Relaxed structures from a DFT study of the Al-terminated θ-CuAl2(110) / CsCl-type RhAl(110) junction

They can include metastable forms and reference structures, such as a clean host or a free molecule. Learned potentials proposed many of the starting structures, and made any amorphous part.

The stack (Al90Cu30Rh40), relaxed in r2SCAN under constraints:
160
Lattice="8.456 0 0 -4.228 11.9565 0 0 0 35" pbc="T T F"
Al 7.11 0 6.5
Al 2.882 2.391 6.5
Al -1.346 4.783 6.5
Al 2.882 7.174 6.5
Al -1.346 9.565 6.5
Cu 0.768 1.196 7.277
Cu 4.996 1.196 7.277
Cu 0.768 3.587 7.277
Cu 4.996 3.587 7.277
Cu 0.768 5.978 7.277
Cu 4.996 5.978 7.277
Cu 0.768 8.37 7.277
Cu 4.996 8.37 7.277
Cu -3.46 10.761 7.277
Cu 0.768 10.761 7.277
Al 2.882 0 8.055
Al 7.11 2.391 8.055
Al 2.882 4.783 8.055
Al -1.346 7.174 8.055
Al 2.882 9.565 8.055
Al 0.002 0 9.405
Al 5.761 0 9.405
Al 1.533 2.391 9.405
Al 4.23 2.391 9.405
Al 0.002 4.783 9.405
Al 5.761 4.783 9.405
Al 1.533 7.174 9.405
Al 4.23 7.174 9.405
Al -2.695 9.565 9.405
Al 0.002 9.565 9.405
Al 2.882 0 10.756
Al 7.11 2.391 10.756
Al 2.882 4.783 10.756
Al -1.346 7.174 10.756
Al 2.882 9.565 10.756
Cu 0.767 1.199 11.531
Cu 4.999 1.199 11.516
Cu 0.76 3.588 11.532
Cu 4.987 3.593 11.538
Cu 0.758 5.978 11.531
Cu 4.987 5.974 11.542
Cu 0.766 8.366 11.536
Cu 4.997 8.366 11.513
Cu -3.454 10.763 11.523
Cu 0.774 10.759 11.518
Al 7.114 0.001 12.288
Al 2.878 2.394 12.27
Al -1.358 4.782 12.287
Al 2.876 7.171 12.272
Al -1.343 9.566 12.286
Al 5.711 2.413 13.639
Al 1.453 4.792 13.65
Al 5.707 7.166 13.642
Al 4.24 9.584 13.609
Al 0.013 11.938 13.606
Al 1.505 0.007 13.653
Al -0.014 2.364 13.653
Al 4.198 4.781 13.697
Al -0.016 7.197 13.66
Al 1.504 9.571 13.653
Al 2.818 2.423 14.928
Al 2.813 7.149 14.93
Al 7.113 -0.001 14.968
Al -1.457 4.791 14.954
Al -1.349 9.573 14.964
Cu 4.955 1.195 15.697
Cu 4.946 8.379 15.696
Cu 0.631 3.578 15.769
Cu 0.626 5.999 15.791
Cu -3.434 10.762 15.832
Cu 0.793 10.767 15.827
Cu 0.737 1.211 15.867
Cu 4.859 3.596 15.898
Cu 4.853 5.977 15.889
Cu 0.727 8.365 15.859
Al 2.892 0.025 16.086
Al 2.885 9.548 16.086
Al 6.978 2.375 16.153
Al 2.663 4.784 16.186
Al -1.492 7.203 16.156
Rh 6.127 0.336 18.091
Al 3.989 1.803 18.096
Al -0.244 4.76 18.05
Al 3.988 7.721 18.087
Rh -2.326 9.184 18.095
Rh 1.863 0.268 18.246
Rh 1.914 3.303 18.181
Rh 1.915 6.22 18.193
Rh 1.865 9.257 18.247
Al -0.225 10.72 18.213
Al 4.007 10.757 18.222
Al -0.155 1.783 18.289
Rh 6.129 3.267 18.276
Al 4.105 4.762 18.289
Rh 6.133 6.254 18.271
Al -0.148 7.737 18.288
Al 6.069 1.744 20.25
Al 1.851 4.759 20.25
Al -2.386 7.775 20.248
Al -2.385 10.702 20.246
Al 1.842 10.777 20.245
Rh 3.951 0.279 20.301
Rh 8.178 0.272 20.32
Al 1.861 1.787 20.278
Rh -0.258 3.276 20.328
Rh 3.961 3.254 20.324
Al 6.097 4.762 20.319
Rh -0.257 6.245 20.327
Rh 3.963 6.268 20.325
Al 1.863 7.736 20.281
Rh -0.277 9.249 20.32
Rh 3.952 9.241 20.301
Rh 1.834 0.274 22.387
Rh 6.065 0.276 22.386
Al -0.273 1.774 22.399
Al 3.954 1.766 22.403
Rh 1.844 3.267 22.396
Rh 6.068 3.261 22.397
Al -0.268 4.761 22.412
Al 3.956 4.76 22.398
Rh 1.844 6.254 22.396
Rh 6.069 6.261 22.397
Al -0.272 7.746 22.399
Al 3.954 7.755 22.403
Rh -2.39 9.244 22.387
Rh 1.835 9.248 22.387
Al -0.277 10.746 22.397
Al 3.952 10.731 22.397
Rh 3.951 0.277 24.487
Rh 8.179 0.277 24.487
Al 1.837 1.771 24.487
Al 6.065 1.771 24.487
Rh -0.277 3.266 24.487
Rh 3.951 3.266 24.487
Al 1.837 4.76 24.487
Al 6.065 4.76 24.487
Rh -0.277 6.255 24.487
Rh 3.951 6.255 24.487
Al -2.391 7.75 24.487
Al 1.837 7.75 24.487
Rh -0.277 9.244 24.487
Rh 3.951 9.244 24.487
Al -2.391 10.739 24.487
Al 1.837 10.739 24.487
Rh 1.837 0.277 26.587
Rh 6.065 0.277 26.587
Al -0.277 1.771 26.587
Al 3.951 1.771 26.587
Rh 1.837 3.266 26.587
Rh 6.065 3.266 26.587
Al -0.277 4.76 26.587
Al 3.951 4.76 26.587
Rh 1.837 6.255 26.587
Rh 6.065 6.255 26.587
Al -0.277 7.75 26.587
Al 3.951 7.75 26.587
Rh -2.391 9.244 26.587
Rh 1.837 9.244 26.587
Al -0.277 10.739 26.587
Al 3.951 10.739 26.587

The stack (Al90Cu30Rh40), relaxed in r2SCAN under constraints:
160
Lattice="8.456 0 0 -4.228 11.9565 0 0 0 35" pbc="T T F"
Al 7.11 0 6.5
Al 2.882 2.391 6.5
Al -1.346 4.783 6.5
Al 2.882 7.174 6.5
Al -1.346 9.565 6.5
Cu 0.768 1.196 7.277
Cu 4.996 1.196 7.277
Cu 0.768 3.587 7.277
Cu 4.996 3.587 7.277
Cu 0.768 5.978 7.277
Cu 4.996 5.978 7.277
Cu 0.768 8.37 7.277
Cu 4.996 8.37 7.277
Cu -3.46 10.761 7.277
Cu 0.768 10.761 7.277
Al 2.882 0 8.055
Al 7.11 2.391 8.055
Al 2.882 4.783 8.055
Al -1.346 7.174 8.055
Al 2.882 9.565 8.055
Al 0.002 0 9.405
Al 5.761 0 9.405
Al 1.533 2.391 9.405
Al 4.23 2.391 9.405
Al 0.002 4.783 9.405
Al 5.761 4.783 9.405
Al 1.533 7.174 9.405
Al 4.23 7.174 9.405
Al -2.695 9.565 9.405
Al 0.002 9.565 9.405
Al 2.882 0 10.756
Al 7.11 2.391 10.756
Al 2.882 4.783 10.756
Al -1.346 7.174 10.756
Al 2.882 9.565 10.756
Cu 0.757 1.197 11.533
Cu 4.986 1.192 11.54
Cu 0.764 3.583 11.539
Cu 4.995 3.584 11.516
Cu 0.774 5.976 11.517
Cu 5.001 5.979 11.527
Cu 0.773 8.373 11.517
Cu 4.998 8.371 11.528
Cu -3.465 10.762 11.526
Cu 0.761 10.766 11.538
Al 7.099 0.001 12.281
Al 2.873 2.388 12.274
Al -1.345 4.783 12.281
Al 2.887 7.175 12.294
Al -1.348 9.566 12.273
Al 1.458 0.015 13.646
Al 5.698 2.384 13.642
Al 1.499 4.785 13.649
Al 4.234 4.807 13.618
Al 0.018 7.165 13.605
Al 4.222 9.535 13.636
Al 1.49 9.583 13.641
Al -0.023 2.408 13.675
Al 5.735 7.18 13.658
Al -0.028 11.947 13.691
Al 7.005 0.024 14.945
Al 2.796 2.364 14.932
Al -1.391 9.585 14.934
Al -1.365 4.784 14.951
Al 2.894 7.174 14.981
Cu 4.918 3.597 15.697
Cu 0.754 8.37 15.726
Cu -3.575 10.756 15.727
Cu 0.615 1.217 15.834
Cu 0.783 5.981 15.79
Cu 4.843 1.188 15.873
Cu 0.697 3.585 15.865
Cu 5.016 5.974 15.853
Cu 4.991 8.387 15.868
Cu 0.654 10.767 15.892
Al 2.855 4.765 16.097
Al -1.322 7.188 16.084
Al 2.795 9.569 16.13
Al 6.93 2.424 16.171
Al -1.557 11.943 16.183
Al 3.984 2.79 18.066
Rh 6.133 4.239 18.111
Rh 1.89 7.324 18.095
Al -0.241 8.822 18.13
Rh -2.32 10.331 18.149
Al 3.982 11.78 18.053
Rh 1.914 1.291 18.223
Al -0.236 5.772 18.183
Al 4.02 5.809 18.248
Rh -2.372 7.288 18.242
Rh 6.138 1.319 18.255
Al -0.137 2.793 18.289
Rh 1.871 4.315 18.258
Al 4.049 8.79 18.28
Rh 1.888 10.28 18.276
Al -0.127 11.786 18.29
Al 6.071 2.828 20.248
Al 1.836 5.835 20.246
Al -2.381 11.766 20.25
Rh -0.26 1.302 20.328
Rh 3.964 1.328 20.327
Al 1.863 2.8 20.295
Rh -0.278 4.31 20.32
Rh 3.955 4.299 20.309
Al 6.073 5.765 20.252
Rh -0.284 7.293 20.299
Rh 3.946 7.29 20.323
Al -2.375 8.81 20.267
Al 1.836 8.755 20.251
Rh -0.274 10.271 20.322
Rh 3.964 10.29 20.323
Al 1.866 11.781 20.314
Rh 1.841 1.312 22.397
Rh 6.067 1.319 22.398
Al -0.275 2.806 22.399
Al 3.954 2.813 22.407
Rh 1.833 4.308 22.39
Rh 6.066 4.303 22.389
Al -0.28 5.805 22.398
Al 3.95 5.791 22.398
Rh -2.397 7.291 22.387
Rh 1.834 7.292 22.387
Al -0.279 8.781 22.401
Al 3.952 8.792 22.4
Rh -2.388 10.282 22.394
Rh 1.836 10.277 22.395
Al -0.275 11.777 22.398
Al 3.956 11.775 22.411
Rh -0.279 1.314 24.487
Rh 3.949 1.314 24.487
Al 1.835 2.809 24.487
Al 6.063 2.809 24.487
Rh -0.279 4.303 24.487
Rh 3.949 4.303 24.487
Al 1.835 5.798 24.487
Al 6.063 5.798 24.487
Rh -0.279 7.292 24.487
Rh 3.949 7.292 24.487
Al -2.393 8.787 24.487
Al 1.835 8.787 24.487
Rh -0.279 10.282 24.487
Rh 3.949 10.282 24.487
Al -2.393 11.776 24.487
Al 1.835 11.776 24.487
Rh 1.835 1.314 26.588
Rh 6.063 1.314 26.588
Al -0.279 2.809 26.588
Al 3.949 2.809 26.588
Rh 1.835 4.303 26.588
Rh 6.063 4.303 26.588
Al -0.279 5.798 26.588
Al 3.949 5.798 26.588
Rh -2.393 7.292 26.588
Rh 1.835 7.292 26.588
Al -0.279 8.787 26.588
Al 3.949 8.787 26.588
Rh -2.393 10.282 26.588
Rh 1.835 10.282 26.588
Al -0.279 11.776 26.588
Al 3.949 11.776 26.588

The stack (Al89Cu30Rh39), relaxed in r2SCAN under constraints:
158
Lattice="8.456 0 0 -4.228 11.9565 0 0 0 35" pbc="T T F"
Al 7.11 0 6.5
Al 2.882 2.391 6.5
Al -1.346 4.783 6.5
Al 2.882 7.174 6.5
Al -1.346 9.565 6.5
Cu 0.768 1.196 7.277
Cu 4.996 1.196 7.277
Cu 0.768 3.587 7.277
Cu 4.996 3.587 7.277
Cu 0.768 5.978 7.277
Cu 4.996 5.978 7.277
Cu 0.768 8.37 7.277
Cu 4.996 8.37 7.277
Cu -3.46 10.761 7.277
Cu 0.768 10.761 7.277
Al 2.882 0 8.055
Al 7.11 2.391 8.055
Al 2.882 4.783 8.055
Al -1.346 7.174 8.055
Al 2.882 9.565 8.055
Al 0.002 0 9.405
Al 5.761 0 9.405
Al 1.533 2.391 9.405
Al 4.23 2.391 9.405
Al 0.002 4.783 9.405
Al 5.761 4.783 9.405
Al 1.533 7.174 9.405
Al 4.23 7.174 9.405
Al -2.695 9.565 9.405
Al 0.002 9.565 9.405
Al 2.882 0 10.756
Al 7.11 2.391 10.756
Al 2.882 4.783 10.756
Al -1.346 7.174 10.756
Al 2.882 9.565 10.756
Cu 0.771 8.345 11.441
Cu 0.771 10.796 11.439
Cu 0.782 5.957 11.541
Cu 4.963 8.355 11.479
Cu -3.485 10.778 11.484
Cu 0.775 1.199 11.58
Cu 5.002 1.213 11.582
Cu 0.793 3.574 11.591
Cu 5.009 3.582 11.594
Cu 4.972 5.967 11.559
Al -1.346 9.565 11.998
Al -1.328 4.792 12.409
Al 2.864 7.2 12.408
Al 2.883 11.94 12.366
Al 2.906 2.388 12.52
Al 1.494 9.594 13.393
Al 4.176 9.569 13.543
Al 0.058 7.221 13.578
Al 5.733 7.194 13.566
Al -2.681 11.934 13.605
Al 0.094 11.881 13.64
Al 0.097 2.394 13.697
Al 4.3 4.749 13.68
Al 1.49 4.817 13.697
Al 5.696 2.339 13.754
Al -1.53 9.555 14.54
Al 2.741 11.569 15.096
Al -1.258 4.787 15.17
Al 2.386 7.892 15.186
Al 3.004 2.345 15.401
Cu 5.125 6.058 15.724
Cu 4.758 8.383 15.664
Cu 0.787 9.984 15.657
Cu -3.547 10.686 15.679
Cu 0.891 1.087 15.783
Cu 0.734 6.172 15.817
Cu 5.058 0.921 15.914
Cu 0.869 3.624 15.933
Al 2.946 5.091 15.948
Al -1.314 7.429 15.853
Al -1.237 11.635 15.945
Al 7.198 2.205 15.974
Cu 5.098 3.597 15.966
Rh -1.431 9.497 17.158
Al 2.981 9.743 17.259
Rh 2.96 7.088 17.493
Rh 7.391 0.424 17.721
Rh -1.091 3.666 17.931
Rh 3.145 3.652 17.93
Al 0.766 8.312 17.861
Cu 0.833 10.988 17.859
Rh 3.138 0.804 18.014
Al 0.99 2.148 18.024
Al 1.081 5.163 18.037
Al 5.208 5.158 18.031
Rh -1.069 6.553 18.035
Al 5.305 2.121 18.065
Al 5.24 8.037 18.054
Al -3.107 11.159 18.053
Al -0.965 11.065 19.92
Al 7.412 2.115 19.996
Al 3.189 5.192 19.997
Rh 1.124 6.692 20.013
Al -1.016 8.173 19.998
Al 3.213 8.166 19.953
Al 3.193 11.074 19.978
Rh 5.339 0.631 20.056
Rh 1.069 0.655 20.074
Al 3.199 2.17 20.092
Rh 1.078 3.656 20.065
Rh 5.303 3.657 20.072
Al -1.021 5.136 20.092
Rh 5.322 6.628 20.11
Rh -3.097 9.624 20.069
Rh 1.13 9.613 20.108
Rh 3.218 0.648 22.14
Rh 7.453 0.654 22.139
Al 5.333 2.132 22.15
Rh -1.011 3.642 22.145
Rh 3.214 3.656 22.147
Al 1.111 5.169 22.148
Rh 3.224 6.644 22.133
Rh -1.003 9.633 22.15
Al 1.102 2.152 22.171
Al 5.336 5.145 22.182
Rh -0.982 6.648 22.156
Al 1.122 8.147 22.155
Al 5.345 8.141 22.17
Rh 3.248 9.627 22.152
Al -3.115 11.113 22.161
Al 1.114 11.112 22.16
Rh 1.115 0.661 24.243
Rh 5.343 0.661 24.243
Al 3.229 2.156 24.243
Al 7.457 2.156 24.243
Rh 1.115 3.651 24.243
Rh 5.343 3.651 24.243
Al -0.999 5.145 24.243
Al 3.229 5.145 24.243
Rh 1.115 6.64 24.243
Rh 5.343 6.64 24.243
Al -0.999 8.134 24.243
Al 3.229 8.134 24.243
Rh -3.113 9.629 24.243
Rh 1.115 9.629 24.243
Al -0.999 11.123 24.243
Al 3.229 11.123 24.243
Rh 3.229 0.661 26.343
Rh 7.457 0.661 26.343
Al 1.115 2.156 26.343
Al 5.343 2.156 26.343
Rh -0.999 3.651 26.343
Rh 3.229 3.651 26.343
Al 1.115 5.145 26.343
Al 5.343 5.145 26.343
Rh -0.999 6.64 26.343
Rh 3.229 6.64 26.343
Al 1.115 8.134 26.343
Al 5.343 8.134 26.343
Rh -0.999 9.629 26.343
Rh 3.229 9.629 26.343
Al -3.113 11.123 26.343
Al 1.115 11.123 26.343

The stack (Al92Cu31Rh40), relaxed in r2SCAN under constraints:
163
Lattice="8.456 0 0 -4.228 11.9565 0 0 0 35" pbc="T T F"
Al 7.11 0 6.5
Al 2.882 2.391 6.5
Al -1.346 4.783 6.5
Al 2.882 7.174 6.5
Al -1.346 9.565 6.5
Cu 0.768 1.196 7.277
Cu 4.996 1.196 7.277
Cu 0.768 3.587 7.277
Cu 4.996 3.587 7.277
Cu 0.768 5.978 7.277
Cu 4.996 5.978 7.277
Cu 0.768 8.37 7.277
Cu 4.996 8.37 7.277
Cu -3.46 10.761 7.277
Cu 0.768 10.761 7.277
Al 2.882 0 8.055
Al 7.11 2.391 8.055
Al 2.882 4.783 8.055
Al -1.346 7.174 8.055
Al 2.882 9.565 8.055
Al 0.002 0 9.405
Al 5.761 0 9.405
Al 1.533 2.391 9.405
Al 4.23 2.391 9.405
Al 0.002 4.783 9.405
Al 5.761 4.783 9.405
Al 1.533 7.174 9.405
Al 4.23 7.174 9.405
Al -2.695 9.565 9.405
Al 0.002 9.565 9.405
Al 2.882 0 10.756
Al 7.11 2.391 10.756
Al 2.882 4.783 10.756
Al -1.346 7.174 10.756
Al 2.882 9.565 10.756
Cu 0.744 1.201 11.53
Cu 5.019 1.2 11.532
Cu 0.765 3.594 11.535
Cu 4.996 3.592 11.538
Cu 0.767 5.975 11.538
Cu 4.998 5.973 11.536
Cu 0.745 8.366 11.533
Cu 5.018 8.365 11.532
Cu -3.46 10.761 11.527
Cu 0.767 10.761 11.529
Al 2.88 2.382 12.156
Al -1.346 4.782 12.224
Al 2.883 7.181 12.16
Al -1.348 9.569 12.326
Al 2.883 11.953 12.323
Al 1.524 0.024 13.653
Al 4.235 0.017 13.656
Al 0.018 2.404 13.725
Al 5.745 2.407 13.727
Al 1.491 4.789 13.749
Al 4.273 4.786 13.749
Al 0.018 7.166 13.725
Al 5.745 7.17 13.724
Al 4.239 9.549 13.654
Al 1.527 9.556 13.656
Al 2.88 2.499 14.77
Al -1.348 4.789 14.85
Al 2.883 7.079 14.774
Al 7.11 0.127 15.001
Al -1.346 9.456 15.006
Cu -3.461 10.767 15.703
Cu 0.769 10.767 15.705
Cu 0.854 1.192 15.839
Cu 4.909 1.191 15.841
Cu 0.851 8.386 15.838
Cu 4.913 8.386 15.836
Cu 0.775 3.582 15.984
Cu 4.987 3.581 15.99
Cu 0.774 5.997 15.984
Cu 4.988 5.996 15.983
Al 7.111 2.166 16.941
Al -1.348 7.413 16.936
Al 2.881 4.797 16.991
Al 2.882 10.38 17.01
Al -1.346 11.187 16.999
Al 2.881 1.975 17.227
Cu -1.342 4.792 17.154
Al 2.883 7.625 17.227
Al 0.725 4.796 18.969
Al 5.039 4.798 18.967
Al -3.459 10.776 19.041
Al 0.767 10.776 19.039
Rh 7.11 0.277 19.093
Al 0.738 1.818 19.08
Al 5.026 1.818 19.081
Al 0.737 7.775 19.081
Al 5.027 7.776 19.078
Rh -1.346 9.317 19.092
Rh 2.883 0.365 19.18
Rh 2.882 3.347 19.21
Rh 7.109 3.273 19.225
Rh 2.882 6.248 19.209
Rh -1.346 6.319 19.224
Rh 2.881 9.23 19.181
Rh 0.773 0.309 21.245
Rh 4.991 0.309 21.244
Al 7.11 1.775 21.225
Al -1.346 7.819 21.224
Rh 0.773 9.285 21.244
Rh 4.99 9.284 21.244
Al -1.346 10.755 21.208
Al 2.882 10.794 21.209
Al 2.882 1.824 21.261
Rh 0.769 3.305 21.265
Rh 4.995 3.306 21.265
Al -1.346 4.797 21.257
Al 2.882 4.797 21.283
Rh 0.768 6.288 21.264
Rh 4.995 6.289 21.264
Al 2.881 7.769 21.261
Rh 2.882 0.31 23.34
Rh 7.11 0.31 23.338
Al 0.766 1.806 23.336
Al 4.998 1.806 23.335
Rh 7.11 3.298 23.347
Al 0.763 4.797 23.345
Al 5 4.797 23.345
Rh -1.347 6.296 23.347
Al 0.765 7.788 23.335
Al 4.998 7.788 23.336
Rh -1.346 9.283 23.338
Rh 2.882 9.284 23.34
Al -3.46 10.775 23.335
Al 0.768 10.775 23.335
Rh 2.882 3.301 23.358
Rh 2.882 6.293 23.358
Rh 0.768 0.313 25.436
Rh 4.996 0.313 25.436
Al 2.882 1.808 25.436
Al 7.11 1.808 25.436
Rh 0.768 3.302 25.436
Rh 4.996 3.302 25.436
Al -1.346 4.797 25.436
Al 2.882 4.797 25.436
Rh 0.768 6.291 25.436
Rh 4.996 6.291 25.436
Al -1.346 7.786 25.436
Al 2.882 7.786 25.436
Rh 0.768 9.281 25.436
Rh 4.996 9.281 25.436
Al -1.346 10.775 25.436
Al 2.882 10.775 25.436
Rh 2.882 0.313 27.536
Rh 7.11 0.313 27.536
Al 0.768 1.808 27.536
Al 4.996 1.808 27.536
Rh 2.882 3.302 27.536
Rh 7.11 3.302 27.536
Al 0.768 4.797 27.536
Al 4.996 4.797 27.536
Rh -1.346 6.291 27.536
Rh 2.882 6.291 27.536
Al 0.768 7.786 27.536
Al 4.996 7.786 27.536
Rh -1.346 9.281 27.536
Rh 2.882 9.281 27.536
Al -3.46 10.775 27.536
Al 0.768 10.775 27.536

The stack (Al89Cu30Rh39), relaxed in r2SCAN under constraints:
158
Lattice="8.456 0 0 -4.228 11.9565 0 0 0 35" pbc="T T F"
Al 7.11 0 6.5
Al 2.882 2.391 6.5
Al -1.346 4.783 6.5
Al 2.882 7.174 6.5
Al -1.346 9.565 6.5
Cu 0.768 1.196 7.277
Cu 4.996 1.196 7.277
Cu 0.768 3.587 7.277
Cu 4.996 3.587 7.277
Cu 0.768 5.978 7.277
Cu 4.996 5.978 7.277
Cu 0.768 8.37 7.277
Cu 4.996 8.37 7.277
Cu -3.46 10.761 7.277
Cu 0.768 10.761 7.277
Al 2.882 0 8.055
Al 7.11 2.391 8.055
Al 2.882 4.783 8.055
Al -1.346 7.174 8.055
Al 2.882 9.565 8.055
Al 0.002 0 9.405
Al 5.761 0 9.405
Al 1.533 2.391 9.405
Al 4.23 2.391 9.405
Al 0.002 4.783 9.405
Al 5.761 4.783 9.405
Al 1.533 7.174 9.405
Al 4.23 7.174 9.405
Al -2.695 9.565 9.405
Al 0.002 9.565 9.405
Al 2.882 0 10.756
Al 7.11 2.391 10.756
Al 2.882 4.783 10.756
Al -1.346 7.174 10.756
Al 2.882 9.565 10.756
Cu 0.767 5.962 11.461
Cu 4.996 5.963 11.461
Cu 0.761 8.385 11.47
Cu 4.998 8.387 11.469
Cu 0.767 1.191 11.616
Cu 4.994 1.194 11.615
Cu 0.774 3.559 11.557
Cu 4.984 3.562 11.551
Cu -3.461 10.785 11.578
Cu 0.772 10.784 11.562
Al 2.881 7.173 12.059
Al -1.346 4.796 12.181
Al -1.35 9.546 12.247
Al 7.11 0.004 12.493
Al 2.875 2.379 12.459
Al -0.018 7.174 13.513
Al 5.771 7.185 13.523
Al 1.491 4.795 13.583
Al 4.257 4.795 13.577
Al 1.501 9.561 13.581
Al 4.279 9.558 13.605
Al 5.709 2.38 13.731
Al 0.016 11.95 13.737
Al 0.067 2.382 13.757
Al -2.804 11.943 13.807
Al 2.879 7.163 14.601
Al -1.354 4.877 14.785
Al -1.369 9.471 14.893
Al 2.863 2.352 15.228
Al 7.132 0.023 15.275
Cu 0.66 6.029 15.634
Cu 5.089 6.042 15.632
Cu 0.68 8.32 15.629
Cu 5.073 8.347 15.647
Cu 4.931 3.664 15.803
Cu 0.814 10.677 15.813
Cu 0.823 3.667 15.853
Al 2.882 4.966 15.923
Al 2.879 9.371 15.912
Cu 4.975 1.184 16.008
Cu 0.765 1.188 16.083
Al 7.098 2.567 16.141
Cu -3.563 10.702 16.149
Al -1.377 11.77 16.132
Al -1.361 7.226 16.77
Rh 2.879 7.16 17.099
Rh -1.376 4.81 17.262
Rh -1.302 9.65 17.537
Rh 7.028 1.035 17.987
Rh 2.859 1.268 18.009
Al 0.609 2.659 18.126
Al 5.038 2.671 18.097
Rh 2.811 4.089 18.12
Al 0.833 5.687 18.089
Al 4.848 5.667 18.081
Al 0.884 8.539 18.105
Al 4.839 8.628 18.096
Rh 2.787 10.158 18.123
Al 0.614 11.588 18.104
Al -1.426 5.664 19.93
Al -1.436 8.553 19.97
Al -1.483 11.576 19.973
Rh 0.689 1.144 20.122
Rh 4.918 1.133 20.133
Al 7.037 2.639 20.061
Rh 4.938 4.14 20.145
Rh 0.659 4.165 20.137
Al 2.806 5.665 20.095
Al 2.814 8.57 20.091
Rh -3.513 10.088 20.125
Rh 0.638 10.082 20.117
Al 2.839 11.607 20.135
Al 2.797 2.635 20.166
Rh 0.688 7.119 20.203
Rh 4.911 7.11 20.174
Rh 2.803 1.13 22.209
Rh 7.019 1.132 22.216
Al 0.68 2.622 22.202
Al 4.913 2.638 22.227
Rh -1.429 4.126 22.193
Rh 2.793 4.132 22.239
Al 0.673 5.62 22.244
Al 4.921 5.623 22.237
Rh -1.434 7.115 22.22
Rh 2.803 7.12 22.238
Al 0.67 8.613 22.24
Al 4.923 8.628 22.211
Rh -1.427 10.107 22.188
Rh 2.786 10.103 22.214
Al -3.537 11.594 22.208
Al 0.674 11.59 22.213
Rh 0.68 1.135 24.307
Rh 4.908 1.135 24.307
Al 2.794 2.63 24.307
Al 7.022 2.63 24.307
Rh 0.68 4.124 24.307
Rh 4.908 4.124 24.307
Al -1.434 5.619 24.307
Al 2.794 5.619 24.307
Rh 0.68 7.114 24.307
Rh 4.908 7.114 24.307
Al -1.434 8.608 24.307
Al 2.794 8.608 24.307
Rh -3.548 10.103 24.307
Rh 0.68 10.103 24.307
Al -1.434 11.597 24.307
Al 2.794 11.597 24.307
Rh 2.794 1.135 26.407
Rh 7.022 1.135 26.407
Al 0.68 2.63 26.407
Al 4.908 2.63 26.407
Rh -1.434 4.124 26.407
Rh 2.794 4.124 26.407
Al 0.68 5.619 26.407
Al 4.908 5.619 26.407
Rh -1.434 7.114 26.407
Rh 2.794 7.114 26.407
Al 0.68 8.608 26.407
Al 4.908 8.608 26.407
Rh -1.434 10.103 26.407
Rh 2.794 10.103 26.407
Al -3.548 11.597 26.407
Al 0.68 11.597 26.407
